Relaxed structures: amorphous Si86Li14 oxide

A learned potential made each cell by melting and quenching, and DFT then relaxed it at 0 K.

A cell of the glass, with its volume free (Li6O65Si31), relaxed in r2SCAN+rVV10:
102
Lattice="11.1746 0 0 0 11.1746 0 0 0 11.1746" pbc="T T T"
Si 0.838 8.078 0.158
O 4.28 8.448 0.231
Si 6.435 1.651 0.289
O 5.408 2.904 0.545
Si 4.796 6.902 0.563
O 9.853 0.128 0.675
Si 3.153 9.456 0.802
O 5.819 0.276 0.891
O 7.898 1.95 0.91
O 10.968 7.085 0.946
O 8.078 8.707 0.866
Si 3.792 2.876 0.986
O 6.297 6.921 1.203
O 3.01 4.286 1.278
O 1.785 8.779 1.304
Si 9.055 1.105 1.687
O 10.613 4.618 1.782
O 3.861 6.601 1.876
Si 7.045 8.127 1.971
O 3.681 10.373 2.052
Si 11.049 6.124 2.239
Si 5.276 10.677 2.198
O 3.713 1.997 2.295
O 10.144 2.108 2.357
Si 2.922 5.434 2.426
O 5.99 9.264 2.376
O 1.428 5.989 2.689
O 8.289 0.266 2.859
Li 2.364 0.957 2.937
Si 10.004 3.624 2.928
O 8.457 3.927 3.185
O 7.708 7.688 3.347
O 10.049 6.623 3.369
O 5.638 0.352 3.524
Li 5.145 2.349 3.539
O 3.458 4.885 3.851
Si 7.194 0.694 3.992
O 7.041 2.256 4.187
O 1.175 1.387 4.325
O 10.82 3.938 4.311
Si 8.719 6.875 4.286
O 5.928 4.333 4.363
Si 7.552 3.937 4.583
O 8.061 5.571 4.925
Si 4.596 4.921 4.987
O 7.488 10.948 5.271
O 9.233 7.851 5.496
O 4.739 6.422 5.604
Si 1.009 0.748 5.699
Si 11.159 4.638 5.729
O 0.13 6.259 5.733
O 2.003 10.726 6.044
O 8.005 3.392 6.062
O 1.479 4.136 6.141
O 4.055 3.979 6.233
O 2.947 8.26 6.209
Si 10.525 7.521 6.407
O 0.35 8.806 6.395
O 11.159 1.137 6.844
Si 3.921 7.118 6.8
Si 1.827 9.276 6.778
O 10.193 4.221 6.928
Si 7.357 10.99 6.867
Si 2.735 4.383 7.093
O 6.398 1.044 7.312
O 8.856 0.033 7.424
O 6.714 9.604 7.391
Si 8.568 3.806 7.532
O 3.01 5.949 7.563
O 10.171 7.273 7.944
O 4.896 7.729 7.928
Si 9.967 1.026 8.002
O 8.382 5.321 8.226
O 9.397 2.496 8.333
O 7.061 3.442 8.366
O 2.371 3.511 8.439
O 2.085 9.518 8.353
Si 6.236 2.089 8.53
Si 5.702 9.028 8.511
Li 11.078 3.745 8.6
O 2.709 0.871 8.669
O 4.705 2.57 8.699
O 4.6 10.17 8.842
Si 9.548 6.182 8.986
Si 3.213 2.316 9.201
Si 3.054 10.534 9.168
O 10.651 0.397 9.331
Li 6.352 5.158 9.465
O 10.623 5.193 9.594
Li 3.181 6.5 9.56
O 6.551 8.543 9.788
O 6.643 1.326 9.898
O 8.803 9.823 9.866
O 8.731 7.099 10.068
O 1.678 7.14 10.373
Si 8.048 8.507 10.429
O 4.755 5.969 10.454
Si 10.143 10.506 10.465
O 0.023 9.319 10.676
O 2.796 10.464 10.748
O 3.022 2.38 10.79
Li 0.681 5.574 10.791

A cell of the glass, with its volume free (Li6O65Si31), relaxed in r2SCAN+rVV10:
102
Lattice="11.1514 0 0 0 11.1514 0 0 0 11.1514" pbc="T T T"
O 2.582 8.53 0.187
O 3.409 3.63 0.524
Si 8.996 6.469 0.639
Li 0.852 2.613 0.746
O 0.485 4.424 0.669
O 5.15 8.638 0.816
O 10.119 1.975 1.377
O 8.916 7.894 1.395
Si 3.631 8.659 1.422
O 8.886 5.323 1.798
O 3.405 10.154 2.018
Si 3.238 3.187 2.09
O 4.071 1.781 2.265
O 1.725 2.859 2.395
O 3.298 7.357 2.374
Li 0.59 4.367 2.463
O 3.739 4.608 2.771
Si 4.068 0.261 2.851
Si 9.733 2.193 2.909
O 8.277 2.95 2.889
Si 8.369 8.249 2.906
O 5.65 11.09 2.945
O 6.92 7.44 2.971
O 7.938 9.824 2.97
Si 8.253 4.569 3.069
Si 3.42 6.058 3.399
O 6.755 4.953 3.551
O 9.782 0.769 3.677
O 10.698 3.23 3.691
Si 6.802 10.528 3.887
Si 6.285 6.422 4.043
O 9.355 7.848 4.093
Li 1.308 2.745 4.197
O 3.269 0.195 4.25
O 9.227 5.014 4.29
O 2.088 5.895 4.332
O 4.705 6.468 4.295
O 7.479 0.544 4.802
Li 11.073 7.849 4.758
O 6.132 9.422 4.882
Si 9.026 0.883 5.124
O 2.769 2.708 5.144
Si 10.034 3.907 5.252
Si 3.375 1.309 5.45
Li 8.854 6.494 5.476
O 6.875 6.898 5.511
O 9.441 2.372 5.613
O 5.012 1.381 5.695
O 0.415 4.287 5.708
Si 1.454 5.553 5.85
Si 6.465 8.4 6.067
O 0.577 6.843 6.22
O 9.498 10.932 6.208
O 9.132 4.606 6.581
O 2.607 0.578 6.733
O 7.829 8.853 6.801
Si 5.646 2.216 6.914
O 7.224 2.581 6.886
O 2.629 5.173 6.931
O 4.885 3.644 6.952
O 5.19 8.349 7.038
Si 8.875 9.941 7.314
Si 8.334 3.576 7.543
Si 3.945 4.675 7.742
Li 11.115 7.303 7.85
O 10.151 9.078 7.871
Si 1.882 0.893 8.123
O 1.085 2.318 8.104
O 4.862 5.974 8.089
O 5.413 1.211 8.172
O 9.515 2.689 8.234
Si 4.787 7.545 8.385
O 0.75 10.944 8.524
O 8.24 10.744 8.563
O 7.561 4.449 8.676
Si 10.977 2.988 8.86
O 3.288 7.923 8.858
Si 11.069 9.713 9.087
O 3.667 3.929 9.168
O 0.051 4.568 9.172
O 2.997 0.815 9.297
O 0.829 8.433 9.385
Si 4.612 0.788 9.499
O 5.829 8.007 9.529
Si 2.167 7.755 10.002
O 5.049 10.487 10.042
O 1.747 6.226 10.241
Si 8.508 10.607 10.169
O 10.79 2.18 10.27
Si 7.391 4.58 10.274
O 10.051 10.066 10.297
Si 4.484 3.491 10.511
O 4.976 1.942 10.556
Si 0.389 5.372 10.59
Si 5.86 9.205 10.621
O 5.851 4.354 10.706
O 8.422 0.919 10.82
O 7.785 6.074 10.775
O 7.408 9.642 10.841
O 8.448 3.497 10.932
O 10.338 6.46 10.872
Si 9.372 2.187 11.098

A cell of the glass, with its volume free (Li6O65Si31), relaxed in r2SCAN+rVV10:
102
Lattice="11.1614 0 0 0 11.1614 0 0 0 11.1614" pbc="T T T"
O 2.91 9.036 0.143
O 5.596 1.886 0.256
Si 8.803 7.169 0.277
O 7.826 8.463 0.434
O 9.555 10.988 0.45
Li 4.077 5.07 0.621
O 0.861 0.596 0.867
O 3.058 2.021 1.005
O 5.24 9.642 1.039
O 1.807 6.873 1.221
O 7.927 1.783 1.313
Si 6.739 9.07 1.46
Si 3.675 9.446 1.515
Si 8.58 0.327 1.628
O 8.999 6.405 1.67
Si 2.107 0.966 1.803
O 7.407 10.455 1.987
O 3.05 10.827 2.095
O 3.595 5.506 2.524
O 6.456 7.887 2.501
Si 2.645 6.851 2.592
O 3.525 8.235 2.572
O 10.148 4.198 2.773
O 9.441 0.579 2.978
Si 9.317 5.492 3.032
O 1.476 1.604 3.16
Li 9.371 2.622 3.287
Li 6.207 2.244 3.421
O 4.861 3.409 3.635
O 9.461 9.14 3.595
O 7.871 5.124 3.791
Si 4.386 4.873 3.865
O 1.855 6.811 3.995
Si 6.168 7.51 4.046
O 9.936 6.618 4.1
Si 9.716 10.637 4.148
O 5.391 6.113 4.209
O 7.745 2.541 4.305
O 0.127 10.889 4.504
Si 0.772 1.216 4.574
O 5.218 8.689 4.623
Si 9.157 7.898 4.652
O 7.568 7.626 4.825
Si 7.761 3.977 4.963
O 3.238 4.874 5.105
O 10.78 2.202 5.165
Si 2.409 6.27 5.428
O 8.765 10.886 5.433
O 3.004 9.84 5.498
O 1.995 1.19 5.635
Si 4.17 8.748 5.839
Li 3.227 2.863 5.862
O 9.121 4.127 5.907
O 6.499 4.248 6.013
O 3.428 7.331 6.075
O 9.576 8.514 6.104
O 1.208 6.006 6.443
Si 10.161 3.04 6.452
Si 2.609 11.073 6.461
Si 8.94 9.896 6.727
O 3.996 0.513 6.959
O 0.273 3.718 7.192
O 4.982 9.114 7.157
O 7.566 9.64 7.482
O 9.447 2.173 7.645
Si 6.109 4.03 7.557
O 1.553 10.578 7.578
Si 0.824 5.125 7.741
O 10.043 10.621 7.678
O 3.42 2.661 7.867
O 5.862 2.468 7.957
O 4.767 4.871 8.045
Si 4.664 1.322 8.208
Si 6.102 9.692 8.19
O 0.004 8.435 8.268
Si 0.233 10.02 8.327
O 7.283 4.663 8.455
O 5.755 0.074 8.59
O 2.151 4.848 8.631
Si 3.524 4.035 8.704
O 10.908 5.906 8.655
Si 9.356 2.326 9.256
Si 0.024 7.311 9.421
O 5.941 8.867 9.53
O 3.874 1.075 9.727
O 9.379 3.889 9.734
Li 5.387 7.163 9.737
O 7.944 1.73 9.866
Si 7.99 4.711 9.89
O 1.564 7.315 9.857
O 0.352 10.375 9.898
O 10.608 1.632 10.004
O 3.886 3.663 10.3
O 8.035 6.232 10.349
Li 4.984 10.323 10.282
O 10.186 7.571 10.669
O 3.968 6.618 10.811
Si 10.929 0.321 10.892
Si 4.065 2.144 10.916
O 7.103 3.932 11.034
Si 2.619 7.42 11.037
Si 7.135 2.319 11.157

A cell of the glass, with its volume free (Li4O64Si31), relaxed in r2SCAN+rVV10:
99
Lattice="10.9289 0 0 0 10.9289 0 0 0 10.9289" pbc="T T T"
O 4.825 2.569 0.104
O 8.506 4.695 0.225
O 3.458 4.812 0.317
O 2.07 10.882 0.253
O 0.858 7.48 0.687
Si 1.608 1.379 0.928
Si 3.692 6.218 0.989
O 9.481 9.911 0.975
O 10.797 3.864 1.147
O 5.942 0.448 1.214
O 0.02 1.201 1.175
Si 6.593 7.167 1.425
Si 7.981 4.691 1.749
O 6.493 4.102 1.837
O 5.115 6.524 1.765
Si 9.772 0.309 1.875
O 8.384 1.181 1.974
O 7.788 6.283 2.111
Si 1.151 7.008 2.146
O 2.409 1.55 2.314
O 2.7 6.411 2.262
O 6.753 8.511 2.257
Si 6.862 0.857 2.505
O 4.01 3.675 2.552
O 10.877 6.017 2.65
O 9.018 4.067 2.786
Si 10.715 4.365 2.868
Si 5.551 3.547 3.033
Li 9.29 7.151 3.028
Si 2.677 2.931 3.133
O 1.354 3.803 3.085
O 6.105 2.061 3.276
O 1.232 8.137 3.313
O 10.319 10.831 3.355
Li 4.287 7.21 3.464
O 6.967 10.68 3.649
O 8.758 8.822 3.748
Si 6.966 9.073 3.829
O 5.129 8.902 4.03
O 5.672 4.404 4.396
Si 9.757 9.847 4.54
O 3.222 2.535 4.581
O 10.501 4.452 4.592
Si 1.454 8.392 4.89
O 2.721 9.365 5.063
O 0.049 9.069 5.326
Si 4.307 9.59 5.257
O 4.43 0.267 5.386
O 7.165 8.609 5.426
O 9.116 2.415 5.494
Si 9.371 4.017 5.634
O 7.959 4.841 5.566
O 1.943 7.054 5.708
O 9.015 10.739 5.675
Si 3.455 1.492 5.757
Si 6.366 4.953 5.752
O 5.835 6.481 5.864
O 1.966 1.069 6.214
Si 9.207 1.168 6.519
Si 6.224 7.915 6.52
O 3.317 4.914 6.625
O 4.875 8.849 6.61
O 4.121 2.308 6.968
Si 2.431 6.219 7.017
O 5.808 4.231 7.102
O 9.874 4.308 7.159
O 10.614 1.05 7.312
Si 4.26 3.839 7.431
Si 1.186 1.517 7.555
O 8.137 1.455 7.706
O 1.089 5.757 7.772
O 1.161 3.109 7.923
O 6.953 7.67 7.967
Si 0.233 4.432 8.098
O 3.307 7.07 8.092
O 1.99 0.788 8.74
O 3.817 3.826 8.977
Si 8.41 1.453 9.31
Si 3.649 8.028 9.337
O 2.628 9.286 9.311
O 5.122 8.657 9.37
Si 6.652 8.179 9.491
O 10.708 4.787 9.633
O 9.347 0.201 9.654
O 10.216 8.593 9.729
Si 2.855 10.834 9.748
O 4.411 0.317 9.903
O 6.917 1.429 9.936
O 9.337 2.657 9.887
O 7.616 9.35 9.985
Li 10.792 6.878 10.132
Si 9.203 9.652 10.283
Si 3.547 3.401 10.512
Si 5.552 1.154 10.736
O 6.722 7.109 10.736
Li 0.897 9.056 10.707
O 2.177 2.551 10.837
Si 9.88 3.915 10.754
O 3.499 7.303 10.761
